Relaxed point defects in Al2Na2Si3O10 (P-1)

Each is one defect in a periodic cell, named by the atoms that it adds and removes. Nearby atoms may have rearranged, and its site needn't be the most stable one. Unless it was free, the lattice is the bulk crystal's, which may come from another functional.

F in place of one O atom (Al8FNa8O39Si12, charge -1), loosely relaxed in r2SCAN:
68
Lattice="0.9208 3.7842 -8.0114 -4.1013 -8.8462 0.1232 -9.9853 -0.015 -0.0686" pbc="T T T"
Al -6.097 -0.606 -7.899
Na -7.7 2.956 -7.725
O -12.46 -3.641 -7.63
O -7.536 -3.559 -7.483
Si -2.835 -0.352 -7.51
O -1.869 0.928 -7.533
Na -2.853 3.053 -7.512
O -4.411 -0.098 -7.061
O -9.326 -0.093 -7.017
Al -0.361 1.676 -6.731
Al -5.213 1.672 -6.594
O -9.991 -5.39 -6.421
O -5.06 -5.406 -6.355
O -2.269 -1.348 -6.296
Si -2.563 -2.932 -6.148
O -7.022 -1.353 -6.085
Si -7.474 -2.911 -6.032
Al -7.71 0.501 -5.945
O -8.809 2.033 -5.801
O -3.686 2.083 -5.607
O -4.015 -3.119 -5.427
O -8.947 -3.118 -5.309
Si -10.038 -4.344 -5.238
Si -5.009 -4.405 -5.126
O -11.466 -3.537 -5.129
O -6.484 -3.708 -4.967
Na -10.447 -1.074 -4.984
O -6.203 1.237 -4.874
O -1.141 1.294 -4.894
Na -5.18 -1.024 -4.799
Si -2.727 1.543 -4.433
O -8.589 0.143 -4.268
Al -13.571 -6.949 -3.969
O -3.302 0.035 -4.018
O -9.789 -5.13 -3.848
O -4.476 -5.113 -3.758
Si -10.359 -6.636 -3.42
O -6.784 -1.453 -3.095
O -11.946 -6.332 -3.029
O -6.849 -6.332 -2.971
Na -8.008 -4.037 -2.981
O -9.471 -1.707 -2.852
Si -8.198 -0.656 -2.892
Na -2.707 -3.97 -2.845
O -1.966 -1.758 -2.667
O -4.472 -1.886 -2.59
Si -3.282 -0.789 -2.611
O -9.406 -7.175 -2.247
O -4.259 -7.054 -2.195
Al -5.319 -5.555 -1.999
O -6.052 -3.856 -1.789
Si -5.982 -2.212 -1.798
Si -10.65 -2.148 -1.83
O -10.718 -3.754 -1.657
O -8.054 0.336 -1.655
O -3.182 0.276 -1.441
Al -7.895 -6.803 -1.222
Al -12.708 -6.741 -1.231
F -7.783 -2.364 -1.203
O -3.725 -4.984 -0.917
O -8.632 -5.037 -0.797
O -6.358 -6.005 -0.52
Na -10.295 -8.188 -0.378
O -11.192 -6.01 -0.405
Si -10.215 -4.735 -0.415
O -10.602 -1.463 -0.412
Na -5.348 -8.094 -0.32
O -5.624 -1.578 -0.35

F in place of one O atom (Al8FNa8O39Si12, atomic moments summing to 0.5 μB), loosely relaxed in r2SCAN:
68
Lattice="0.9208 3.7842 -8.0114 -4.1013 -8.8462 0.1232 -9.9853 -0.015 -0.0686" pbc="T T T"
O -2.525 -3.606 -7.568
Na -7.772 3.003 -7.641
O -7.52 -3.553 -7.507
Si -2.906 -0.322 -7.534
O -1.925 0.946 -7.525
Na -2.823 3.089 -7.541
O -4.523 -0.023 -7.135
O -9.337 -0.117 -7.005
Al -0.398 1.667 -6.718
Al -5.161 1.747 -6.588
O -9.976 -5.368 -6.453
O -5.068 -5.402 -6.332
O -2.372 -1.309 -6.306
Si -2.594 -2.904 -6.162
O -7.035 -1.285 -6.16
Si -7.471 -2.868 -6.074
Al -7.797 0.453 -5.846
O -8.831 1.984 -5.766
O -3.675 2.122 -5.621
O -4.018 -3.112 -5.405
Si -10.037 -4.312 -5.271
O -8.941 -3.086 -5.336
O -11.459 -3.494 -5.174
Si -5.024 -4.384 -5.119
O -6.479 -3.632 -4.984
Na -10.499 -1.091 -4.997
Na -5.141 -1.002 -4.891
O -6.23 1.234 -4.915
O -1.141 1.293 -4.895
Si -2.721 1.568 -4.452
O -8.607 0.043 -4.2
O -3.295 0.056 -4.059
Al -13.6 -6.949 -3.947
O -9.829 -5.117 -3.88
O -4.499 -5.101 -3.747
Si -10.378 -6.632 -3.448
Na -8.009 -4.032 -3.053
O -11.967 -6.366 -3.035
O -6.856 -6.31 -2.998
Na -2.663 -3.976 -2.902
O -6.713 -1.471 -2.934
O -1.753 -1.626 -2.764
Si -8.149 -0.694 -2.813
Si -3.138 -0.76 -2.668
O -4.256 -1.958 -2.635
O -9.234 -1.911 -2.649
O -9.417 -7.2 -2.297
O -4.275 -7.062 -2.191
Al -5.319 -5.555 -2.028
Si -5.696 -2.21 -1.856
O -6.064 -3.802 -1.826
Si -10.586 -2.172 -1.791
O -10.799 -3.765 -1.626
O -8.073 0.315 -1.596
O -3.166 0.279 -1.479
Al -7.914 -6.81 -1.266
Al -12.731 -6.753 -1.221
O -3.774 -4.955 -0.937
O -8.689 -5.092 -0.847
O -6.383 -5.973 -0.576
F -7.915 -2.771 -0.501
Na -10.292 -8.178 -0.403
O -11.231 -6.033 -0.393
Si -10.256 -4.759 -0.412
O -5.599 -1.564 -0.396
O -10.641 -1.466 -0.385
Na -5.378 -8.08 -0.314
Al -7.065 -4.354 -0.086
